Relaxed structures from a DFT study of Hg on Ga's site in Ga2O3 (C2/m)

They can include metastable forms and reference structures, such as a clean host or a free molecule. Learned potentials proposed many of the starting structures, and made any amorphous part.

A periodic cell (Ga67HgO102, charge -1), relaxed in DD-r2SCAN (26.5% exact exchange):
170
Lattice="-3.3153 -4.5262 -11.2031 -1.3831 -12.0698 5.6015 -10.7797 6.0349 -5.6015" pbc="T T T"
Ga -13.396 1.504 -15.153
O -12.939 -4.535 -13.402
O -12.957 -1.511 -13.396
O -12.936 1.513 -13.392
Ga -10.1 -3.033 -12.854
Ga -10.097 -0.018 -12.855
O -9.101 -4.533 -12.58
O -9.12 -1.528 -12.56
Ga -13.299 -3.024 -12.251
Ga -13.29 -6.042 -12.249
Ga -13.295 0.002 -12.242
O -11.412 -6.047 -11.571
O -5.327 -4.525 -11.566
O -11.436 -3.015 -11.574
O -11.43 -0.011 -11.564
O -13.448 -7.548 -10.857
O -7.364 -6.032 -10.867
O -13.466 -4.526 -10.86
O -13.475 -1.509 -10.852
O -7.379 -3.032 -10.833
Ga -11.602 -10.583 -10.183
Ga -11.576 -7.546 -10.16
Ga -5.497 -6.033 -10.152
Ga -11.604 -4.509 -10.187
Ga -5.478 -3.01 -10.173
Ga -11.601 -1.502 -10.171
Ga -11.605 1.511 -10.158
O -9.721 -4.492 -9.899
O -9.666 -7.544 -9.759
O -3.597 -6.039 -9.845
O -9.708 -1.503 -9.842
O -9.718 1.499 -9.833
Ga -8.707 -9.107 -9.598
Ga -8.707 -5.98 -9.602
Ga -8.715 0.002 -9.557
Ga -8.714 -3.008 -9.543
O -11.969 -9.08 -9.055
O -11.969 -6.01 -9.057
O -11.949 -12.086 -9.014
O -5.84 -7.542 -8.994
O -5.775 -4.506 -9.034
O -11.949 -3.005 -9.02
O -5.827 -1.511 -9.012
O -11.953 0.003 -9.016
O -11.932 3.027 -9.006
O -8.076 -9.39 -7.941
O -8.076 -5.699 -7.946
O -8.269 -12.145 -7.777
O -8.266 -2.943 -7.788
O -8.257 0.023 -7.795
Ga -5.407 -10.572 -7.256
Ga -11.579 -9.1 -7.278
Ga -11.578 -5.989 -7.279
Ga -5.407 -4.52 -7.258
Ga -11.482 -3.002 -7.259
Ga -11.487 0.011 -7.259
Ga -5.39 -13.581 -7.248
Ga -5.36 -7.544 -7.226
Ga -5.394 -1.505 -7.249
Ga -11.477 3.022 -7.246
O -4.4 -12.078 -6.973
O -10.515 -10.565 -6.985
O -4.398 -9.074 -6.982
O -10.766 -7.545 -6.992
O -4.395 -6.016 -6.981
O -10.513 -4.523 -6.992
O -4.406 -3.011 -6.967
O -10.503 -1.492 -6.972
O -10.497 1.512 -6.967
O -10.489 4.526 -6.967
Hg -8.604 -7.544 -6.871
Ga -8.602 -13.613 -6.616
Ga -8.595 -10.621 -6.618
Ga -8.594 -4.468 -6.626
Ga -2.532 -3.02 -6.626
Ga -8.603 -1.472 -6.633
Ga -8.599 1.52 -6.642
O -6.708 -13.602 -5.951
O -6.714 -1.481 -5.957
O -6.719 1.512 -5.956
O -6.685 -10.624 -5.937
O -12.847 -9.086 -5.933
O -12.843 -5.998 -5.932
O -6.686 -4.468 -5.943
O -6.542 -7.547 -5.83
O -8.763 -12.123 -5.233
O -8.728 -9.262 -5.167
O -8.728 -5.829 -5.171
O -2.696 -4.533 -5.241
O -8.759 -2.969 -5.246
O -2.678 -1.503 -5.237
O -8.765 0.013 -5.246
O -8.762 3.011 -5.248
Ga -6.865 -12.073 -4.556
Ga -6.888 -9.058 -4.556
Ga -12.952 -7.543 -4.565
Ga -6.891 -6.033 -4.558
Ga -6.873 -3.013 -4.569
Ga -6.885 0.001 -4.567
Ga -6.894 3.011 -4.565
O -11.066 -1.517 -4.251
O -4.962 -15.083 -4.241
O -4.963 -12.088 -4.223
O -4.981 -9.071 -4.197
O -11.049 -7.544 -4.245
O -4.989 -6.023 -4.198
O -11.093 -4.517 -4.233
O -4.979 -2.998 -4.227
O -4.991 0.007 -4.229
O -11.069 1.509 -4.245
Ga -10.082 -9.073 -3.963
Ga -4.022 -7.545 -3.954
Ga -10.079 -6.017 -3.963
Ga -10.084 -3.024 -3.96
Ga -10.096 -0.005 -3.955
Ga -10.083 3.013 -3.956
Ga -3.972 -13.586 -3.941
Ga -3.995 -10.572 -3.942
Ga -4.014 -4.517 -3.946
Ga -3.996 -1.495 -3.947
O -7.181 -10.585 -3.387
O -7.266 -7.545 -3.391
O -7.184 -4.499 -3.395
O -7.223 -1.506 -3.415
O -7.238 1.502 -3.412
O -3.53 -13.58 -2.174
O -3.543 -10.566 -2.175
O -9.651 -9.053 -2.191
O -3.553 -7.544 -2.188
O -9.642 -6.029 -2.191
O -3.54 -4.517 -2.19
O -9.628 -3.021 -2.199
O -3.537 -1.51 -2.191
O -3.552 1.492 -2.182
Ga -6.773 -1.514 -1.658
Ga -6.763 -10.56 -1.632
Ga -6.778 -7.539 -1.646
Ga -6.759 -4.521 -1.643
O -5.782 -6.035 -1.362
O -11.866 -4.526 -1.367
O -5.785 -12.073 -1.342
O -5.79 -9.044 -1.345
O -5.781 -3.01 -1.327
Ga -9.979 -7.542 -1.055
Ga -3.907 -12.069 -1.018
Ga -3.898 -9.047 -1.032
Ga -3.887 -6.035 -1.045
Ga -9.97 -4.524 -1.043
Ga -3.88 -3.016 -1.04
Ga -3.885 -0.009 -1.036
O -2.027 -9.041 -0.359
O -8.115 -7.553 -0.365
O -2.025 -6.032 -0.366
O -8.092 -4.52 -0.362
O -2.015 -3.014 -0.345
O -10.149 -6.047 0.344
O -4.053 -4.525 0.336
O -4.078 -10.542 0.372
O -4.064 -7.537 0.37
Ga -2.202 -10.558 1.05
Ga -2.182 -7.552 1.03
Ga -2.19 -4.528 1.052
O -6.406 -6.07 1.314
O -6.388 -9.053 1.37
Ga -5.398 -10.552 1.662
Ga -5.392 -7.549 1.667
O -2.53 -12.076 2.196
O -2.537 -9.052 2.195
O -2.469 -6.055 2.172
Ga -2.071 -12.068 3.953

A periodic cell (Ga67HgO102, charge +1, net moment 2 μB), relaxed in r2SCAN:
170
Lattice="-3.3555 -4.5596 -11.2827 -1.3864 -12.1589 5.6413 -10.8701 6.0794 -5.6413" pbc="T T T"
Ga -13.526 1.517 -15.256
O -13.048 -4.563 -13.491
O -13.065 -1.519 -13.489
O -13.044 1.526 -13.486
Ga -10.183 -3.049 -12.946
Ga -10.181 -0.017 -12.946
O -9.188 -4.567 -12.659
O -9.187 -1.532 -12.656
Ga -13.411 -6.08 -12.334
Ga -13.401 -3.043 -12.336
Ga -13.397 0.004 -12.332
O -11.515 -6.088 -11.64
O -5.391 -4.564 -11.639
O -11.521 -3.038 -11.644
O -11.517 -0.002 -11.642
O -13.58 -7.602 -10.929
O -7.444 -6.082 -10.943
O -13.577 -4.558 -10.937
O -7.447 -3.05 -10.924
O -13.573 -1.518 -10.932
Ga -11.697 -4.544 -10.255
Ga -11.699 -10.656 -10.249
Ga -11.698 -7.598 -10.239
Ga -5.556 -6.079 -10.241
Ga -5.554 -3.045 -10.235
Ga -11.689 -1.515 -10.236
Ga -11.698 1.517 -10.231
O -3.651 -6.082 -9.905
O -9.791 -4.541 -9.921
O -9.782 -1.515 -9.908
O -9.786 1.512 -9.912
O -9.775 -7.601 -9.836
Ga -8.797 -9.145 -9.681
Ga -8.798 -6.056 -9.684
Ga -8.785 -3.028 -9.624
Ga -8.787 -0.002 -9.614
O -12.045 -12.166 -9.076
O -12.07 -9.137 -9.107
O -5.929 -7.599 -9.08
O -12.073 -6.06 -9.109
O -5.911 -4.562 -9.078
O -12.049 -3.033 -9.08
O -5.912 -1.528 -9.076
O -12.05 0.002 -9.077
O -12.022 3.047 -9.079
O -8.219 -9.297 -7.924
O -8.223 -5.901 -7.925
O -8.315 -12.201 -7.849
O -8.316 -2.997 -7.85
O -8.311 0.02 -7.846
Ga -5.443 -13.68 -7.304
Ga -5.447 -10.647 -7.304
Ga -11.656 -9.177 -7.334
Ga -5.374 -7.599 -7.341
Ga -11.658 -6.021 -7.335
Ga -5.45 -4.555 -7.304
Ga -11.578 -3.022 -7.307
Ga -5.451 -1.52 -7.303
Ga -11.577 0.009 -7.305
Ga -11.573 3.043 -7.301
O -10.746 -7.598 -7.097
O -4.449 -12.162 -7.019
O -10.58 -10.64 -7.028
O -4.44 -9.133 -7.02
O -4.438 -6.064 -7.019
O -10.586 -4.555 -7.03
O -4.456 -3.038 -7.015
O -10.581 -1.508 -7.018
O -10.579 1.525 -7.018
O -10.575 4.561 -7.028
Ga -8.665 -13.716 -6.685
Ga -8.672 -10.733 -6.665
Hg -8.694 -7.599 -6.683
Ga -8.678 -4.465 -6.667
Ga -2.555 -3.039 -6.683
Ga -8.673 -1.482 -6.685
Ga -8.672 1.528 -6.676
O -6.776 -13.689 -5.995
O -6.769 -10.657 -5.984
O -12.925 -9.13 -5.989
O -6.669 -7.599 -5.958
O -12.927 -6.066 -5.988
O -6.773 -4.542 -5.987
O -6.782 -1.511 -5.996
O -6.782 1.523 -5.99
O -8.835 -12.183 -5.277
O -2.707 -4.559 -5.285
O -8.84 -3.014 -5.279
O -2.707 -1.519 -5.282
O -8.839 0.009 -5.282
O -8.836 3.041 -5.281
O -8.817 -9.253 -5.217
O -8.821 -5.943 -5.218
Ga -6.929 -12.179 -4.588
Ga -13.075 -7.597 -4.597
Ga -6.935 -3.02 -4.595
Ga -6.948 0.006 -4.589
Ga -6.948 3.035 -4.588
Ga -6.903 -9.159 -4.547
Ga -6.908 -6.043 -4.549
O -5.033 -15.203 -4.262
O -5.024 -12.166 -4.258
O -5.012 -9.127 -4.255
O -11.133 -7.596 -4.318
O -5.018 -6.08 -4.258
O -11.175 -4.542 -4.271
O -5.032 -3.037 -4.259
O -11.17 -1.512 -4.267
O -5.039 -0.001 -4.264
O -11.169 1.524 -4.262
Ga -4.036 -13.687 -3.972
Ga -4.021 -10.653 -3.973
Ga -4.02 -7.602 -3.976
Ga -4.032 -4.552 -3.979
Ga -10.179 -3.026 -3.971
Ga -4.042 -1.515 -3.98
Ga -10.175 0.005 -3.976
Ga -10.168 3.04 -3.98
Ga -10.205 -9.131 -3.942
Ga -10.208 -6.057 -3.941
O -7.285 -10.662 -3.418
O -7.298 -7.6 -3.45
O -7.285 -4.536 -3.423
O -7.3 -1.516 -3.436
O -7.305 1.519 -3.431
O -3.563 -13.681 -2.199
O -3.563 -10.645 -2.198
O -9.7 -9.112 -2.193
O -3.567 -7.602 -2.203
O -9.698 -6.076 -2.193
O -3.565 -4.56 -2.21
O -9.699 -3.041 -2.205
O -3.561 -1.524 -2.213
O -3.563 1.503 -2.209
Ga -6.835 -7.598 -1.664
Ga -6.832 -1.521 -1.667
Ga -6.828 -10.643 -1.64
Ga -6.826 -4.552 -1.649
O -5.839 -12.164 -1.368
O -5.838 -9.116 -1.384
O -5.837 -6.079 -1.387
O -11.964 -4.56 -1.379
O -5.835 -3.035 -1.346
Ga -3.923 -6.084 -1.057
Ga -3.916 -3.041 -1.063
Ga -3.921 -0.01 -1.056
Ga -3.94 -12.161 -1.039
Ga -3.928 -9.12 -1.046
Ga -10.061 -7.596 -1.033
Ga -10.059 -4.553 -1.038
O -2.04 -9.115 -0.358
O -8.168 -7.601 -0.36
O -2.04 -6.076 -0.358
O -8.161 -4.555 -0.352
O -2.037 -3.039 -0.356
O -4.092 -4.559 0.338
O -4.102 -10.634 0.36
O -4.096 -7.597 0.356
O -10.228 -6.086 0.354
Ga -2.208 -7.599 1.045
Ga -2.204 -4.563 1.04
Ga -2.219 -10.629 1.053
O -6.427 -9.126 1.374
O -6.434 -6.1 1.36
Ga -5.434 -10.642 1.665
Ga -5.429 -7.613 1.659
O -2.538 -12.161 2.204
O -2.564 -9.114 2.208
O -2.559 -6.079 2.204
Ga -2.089 -12.158 3.982

A periodic cell (Ga67HgO102, net moment 1 μB), relaxed in r2SCAN:
170
Lattice="-3.3555 -4.5596 -11.2827 -1.3864 -12.1589 5.6413 -10.8701 6.0794 -5.6413" pbc="T T T"
Ga -13.525 1.514 -15.259
O -13.053 -4.563 -13.493
O -13.072 -1.521 -13.489
O -13.048 1.521 -13.487
Ga -10.191 -3.051 -12.943
Ga -10.19 -0.019 -12.943
O -9.187 -4.564 -12.671
O -9.198 -1.535 -12.653
Ga -13.409 -6.083 -12.338
Ga -13.416 -3.044 -12.337
Ga -13.412 0.002 -12.331
O -11.536 -3.034 -11.651
O -11.517 -6.085 -11.648
O -5.384 -4.561 -11.65
O -11.532 -0.007 -11.642
O -7.44 -6.075 -10.953
O -13.566 -7.602 -10.936
O -13.586 -4.555 -10.937
O -7.446 -3.053 -10.92
O -13.591 -1.519 -10.93
Ga -11.697 -10.655 -10.25
Ga -11.704 -4.539 -10.257
Ga -11.678 -7.594 -10.24
Ga -5.556 -6.075 -10.241
Ga -5.537 -3.039 -10.244
Ga -11.703 -1.513 -10.237
Ga -11.707 1.516 -10.229
O -9.807 -4.522 -9.958
O -3.644 -6.086 -9.915
O -9.797 -1.511 -9.91
O -9.811 1.503 -9.896
O -9.758 -7.583 -9.832
Ga -8.794 -9.144 -9.663
Ga -8.78 -6.019 -9.662
Ga -8.792 -3.024 -9.622
Ga -8.794 -0.001 -9.615
O -12.049 -12.166 -9.075
O -12.066 -9.135 -9.111
O -5.924 -7.6 -9.082
O -12.075 -6.057 -9.114
O -5.851 -4.547 -9.098
O -12.063 -3.028 -9.081
O -5.893 -1.532 -9.073
O -12.071 0.002 -9.076
O -12.035 3.048 -9.077
O -8.153 -5.768 -7.983
O -8.214 -9.35 -7.93
O -8.318 -2.953 -7.855
O -8.328 -12.203 -7.831
O -8.317 0.03 -7.846
Ga -5.455 -10.651 -7.302
Ga -11.655 -9.174 -7.333
Ga -5.4 -7.6 -7.33
Ga -11.649 -6.02 -7.34
Ga -5.461 -4.557 -7.313
Ga -11.579 -3.018 -7.311
Ga -5.445 -1.523 -7.3
Ga -11.585 0.013 -7.309
Ga -11.574 3.045 -7.303
O -10.758 -7.599 -7.09
O -4.445 -12.164 -7.026
O -10.597 -10.646 -7.02
O -4.45 -9.133 -7.026
O -4.449 -6.068 -7.023
O -10.589 -4.547 -7.04
O -4.453 -3.042 -7.014
O -10.59 -1.5 -7.019
O -10.586 1.526 -7.014
O -10.576 4.561 -7.028
Hg -8.69 -7.587 -6.76
Ga -8.671 -13.711 -6.672
Ga -8.659 -4.472 -6.706
Ga -2.557 -3.041 -6.682
Ga -8.676 -1.474 -6.683
Ga -8.673 1.532 -6.678
Ga -8.679 -10.713 -6.632
O -6.768 -13.697 -5.994
O -6.756 -10.687 -5.975
O -12.931 -9.136 -5.988
O -6.687 -7.606 -5.958
O -12.923 -6.062 -5.991
O -6.758 -4.517 -5.98
O -6.776 -1.497 -5.995
O -6.777 1.523 -5.985
O -8.835 -12.216 -5.266
O -2.718 -4.561 -5.284
O -8.837 -3.003 -5.29
O -2.7 -1.518 -5.281
O -8.84 0.014 -5.281
O -8.835 3.039 -5.279
O -8.807 -9.355 -5.159
O -8.815 -5.919 -5.222
Ga -6.922 -12.181 -4.582
Ga -13.063 -7.601 -4.598
Ga -6.94 -6.048 -4.564
Ga -6.936 -3.021 -4.601
Ga -6.944 0.006 -4.589
Ga -6.947 3.035 -4.588
Ga -6.953 -9.169 -4.544
O -5.01 -15.197 -4.274
O -5.009 -12.175 -4.26
O -5.037 -9.127 -4.254
O -11.131 -7.606 -4.306
O -5.037 -6.078 -4.258
O -11.176 -4.549 -4.27
O -5.03 -3.027 -4.256
O -11.166 -1.521 -4.272
O -5.034 0.006 -4.258
O -11.169 1.52 -4.265
Ga -4.014 -13.687 -3.973
Ga -4.038 -10.645 -3.975
Ga -10.186 -9.15 -3.955
Ga -4.047 -7.603 -3.977
Ga -10.186 -6.065 -3.964
Ga -4.049 -4.553 -3.98
Ga -10.17 -3.037 -3.985
Ga -4.035 -1.51 -3.981
Ga -10.179 -0.001 -3.978
Ga -10.17 3.035 -3.981
O -7.243 -10.688 -3.393
O -7.311 -7.6 -3.441
O -7.278 -4.53 -3.421
O -7.299 -1.514 -3.437
O -7.307 1.519 -3.431
O -3.553 -13.684 -2.197
O -3.571 -10.642 -2.199
O -9.71 -9.114 -2.189
O -3.58 -7.6 -2.204
O -9.701 -6.076 -2.2
O -3.575 -4.558 -2.21
O -9.697 -3.042 -2.214
O -3.558 -1.521 -2.214
O -3.564 1.507 -2.203
Ga -6.836 -7.6 -1.664
Ga -6.82 -4.552 -1.653
Ga -6.829 -1.52 -1.669
Ga -6.812 -10.651 -1.624
O -5.838 -9.114 -1.367
O -5.838 -6.081 -1.385
O -11.958 -4.56 -1.385
O -5.827 -12.174 -1.348
O -5.834 -3.032 -1.346
Ga -3.928 -6.081 -1.052
Ga -3.917 -3.036 -1.058
Ga -3.919 -0.008 -1.052
Ga -3.931 -12.163 -1.038
Ga -3.929 -9.117 -1.042
Ga -10.059 -7.596 -1.042
Ga -10.051 -4.554 -1.047
O -2.042 -9.111 -0.359
O -8.17 -7.603 -0.36
O -2.045 -6.075 -0.36
O -8.156 -4.553 -0.356
O -2.036 -3.04 -0.357
O -4.094 -4.559 0.34
O -4.099 -10.631 0.364
O -4.098 -7.595 0.365
O -10.224 -6.088 0.351
Ga -2.206 -7.601 1.045
Ga -2.207 -4.564 1.044
Ga -2.213 -10.631 1.052
O -6.438 -6.098 1.349
O -6.426 -9.12 1.381
Ga -5.43 -10.635 1.671
Ga -5.43 -7.603 1.678
O -2.539 -12.163 2.2
O -2.563 -9.117 2.208
O -2.541 -6.086 2.2
Ga -2.084 -12.157 3.975
Ga -2.085 -9.122 3.979

A periodic cell (Ga67HgO102, charge -1), relaxed in r2SCAN:
170
Lattice="-3.3555 -4.5596 -11.2827 -1.3864 -12.1589 5.6413 -10.8701 6.0794 -5.6413" pbc="T T T"
Ga -13.519 1.516 -15.259
O -13.048 -4.569 -13.497
O -13.065 -1.522 -13.49
O -13.045 1.524 -13.486
Ga -10.195 -3.054 -12.948
Ga -10.192 -0.016 -12.949
O -9.188 -4.566 -12.672
O -9.208 -1.538 -12.652
Ga -13.409 -6.087 -12.337
Ga -13.419 -3.047 -12.339
Ga -13.414 0.002 -12.33
O -11.514 -6.091 -11.651
O -11.539 -3.037 -11.654
O -5.383 -4.559 -11.646
O -11.533 -0.01 -11.645
O -13.566 -7.603 -10.937
O -7.436 -6.076 -10.946
O -13.585 -4.559 -10.94
O -7.45 -3.054 -10.912
O -13.594 -1.521 -10.931
Ga -11.705 -10.661 -10.255
Ga -11.706 -4.543 -10.258
Ga -11.678 -7.602 -10.233
Ga -5.552 -6.078 -10.223
Ga -5.532 -3.032 -10.244
Ga -11.704 -1.513 -10.242
Ga -11.708 1.521 -10.229
O -9.809 -4.526 -9.966
O -3.637 -6.084 -9.914
O -9.796 -1.514 -9.91
O -9.806 1.511 -9.902
O -9.754 -7.6 -9.822
Ga -8.785 -9.174 -9.66
Ga -8.786 -6.024 -9.665
Ga -8.795 -3.03 -9.609
Ga -8.795 0.002 -9.623
O -12.063 -12.175 -9.079
O -12.081 -9.146 -9.12
O -5.905 -7.598 -9.059
O -12.082 -6.055 -9.121
O -5.837 -4.538 -9.099
O -12.063 -3.028 -9.085
O -5.892 -1.522 -9.076
O -12.066 0.002 -9.081
O -12.046 3.049 -9.07
O -8.128 -9.465 -7.999
O -8.127 -5.736 -8.004
O -8.322 0.023 -7.851
O -8.334 -12.234 -7.832
O -8.331 -2.966 -7.842
Ga -5.441 -13.681 -7.302
Ga -5.459 -10.65 -7.309
Ga -11.678 -9.166 -7.332
Ga -5.413 -7.6 -7.281
Ga -11.676 -6.035 -7.333
Ga -5.459 -4.554 -7.311
Ga -11.579 -3.026 -7.313
Ga -5.445 -1.516 -7.302
Ga -11.585 0.01 -7.313
Ga -11.575 3.044 -7.301
O -4.444 -12.167 -7.024
O -10.604 -10.642 -7.038
O -4.442 -9.141 -7.035
O -10.859 -7.6 -7.032
O -4.439 -6.06 -7.034
O -10.603 -4.558 -7.045
O -4.45 -3.033 -7.018
O -10.593 -1.504 -7.024
O -10.587 1.523 -7.02
O -10.579 4.559 -7.018
Hg -8.675 -7.6 -6.928
Ga -8.678 -13.713 -6.664
Ga -8.671 -10.699 -6.666
Ga -8.67 -4.502 -6.674
Ga -2.561 -3.042 -6.673
Ga -8.678 -1.484 -6.682
Ga -8.674 1.531 -6.691
O -6.768 -13.701 -5.991
O -6.745 -10.7 -5.976
O -12.953 -9.153 -5.973
O -12.949 -6.042 -5.971
O -6.746 -4.504 -5.983
O -6.774 -1.494 -5.997
O -6.778 1.523 -5.996
O -6.597 -7.602 -5.868
O -8.838 -12.211 -5.272
O -2.725 -4.567 -5.281
O -8.834 -2.992 -5.286
O -2.707 -1.514 -5.276
O -8.84 0.012 -5.286
O -8.837 3.033 -5.288
O -8.803 -9.328 -5.207
O -8.803 -5.874 -5.211
Ga -6.923 -12.162 -4.587
Ga -6.947 -9.124 -4.588
Ga -13.058 -7.598 -4.596
Ga -6.951 -6.078 -4.591
Ga -6.932 -3.035 -4.599
Ga -6.944 0.001 -4.598
Ga -6.953 3.033 -4.597
O -5.004 -15.194 -4.27
O -5.007 -12.177 -4.251
O -11.141 -7.6 -4.269
O -11.184 -4.551 -4.262
O -5.023 -3.02 -4.253
O -11.155 -1.529 -4.28
O -5.036 0.006 -4.257
O -11.159 1.521 -4.274
O -5.026 -9.138 -4.224
O -5.034 -6.067 -4.225
Ga -4.007 -13.685 -3.966
Ga -4.03 -10.649 -3.967
Ga -10.165 -9.139 -3.99
Ga -4.059 -7.6 -3.98
Ga -10.161 -6.063 -3.99
Ga -4.05 -4.551 -3.971
Ga -10.167 -3.047 -3.986
Ga -4.033 -1.506 -3.972
Ga -10.179 -0.005 -3.981
Ga -10.166 3.036 -3.981
O -7.25 -10.663 -3.412
O -7.337 -7.6 -3.417
O -7.254 -4.532 -3.42
O -7.293 -1.517 -3.44
O -7.308 1.513 -3.437
O -3.552 -13.68 -2.188
O -3.564 -10.644 -2.189
O -9.718 -9.12 -2.206
O -3.574 -7.6 -2.203
O -9.71 -6.074 -2.207
O -3.561 -4.55 -2.205
O -9.697 -3.044 -2.214
O -3.559 -1.521 -2.205
O -3.574 1.503 -2.197
Ga -6.833 -7.595 -1.662
Ga -6.813 -4.554 -1.657
Ga -6.827 -1.524 -1.671
Ga -6.817 -10.637 -1.646
O -5.832 -12.162 -1.354
O -5.837 -9.11 -1.357
O -5.83 -6.08 -1.374
O -11.96 -4.56 -1.379
O -5.829 -3.032 -1.336
Ga -10.058 -7.598 -1.064
Ga -3.919 -6.079 -1.053
Ga -10.049 -4.559 -1.052
Ga -3.939 -12.158 -1.026
Ga -3.93 -9.113 -1.041
Ga -3.912 -3.038 -1.047
Ga -3.917 -0.009 -1.044
O -2.042 -9.109 -0.36
O -8.177 -7.609 -0.366
O -2.04 -6.077 -0.366
O -8.155 -4.553 -0.362
O -2.03 -3.037 -0.345
O -10.228 -6.091 0.344
O -4.085 -4.558 0.337
O -4.11 -10.619 0.373
O -4.096 -7.592 0.371
Ga -2.196 -7.608 1.037
Ga -2.218 -10.636 1.059
Ga -2.204 -4.561 1.06
O -6.453 -6.114 1.327
O -6.436 -9.12 1.382
Ga -5.439 -10.63 1.677
Ga -5.432 -7.605 1.681
O -2.557 -12.165 2.211
O -2.562 -9.118 2.21
O -2.489 -6.101 2.186
Ga -2.082 -12.158 3.978
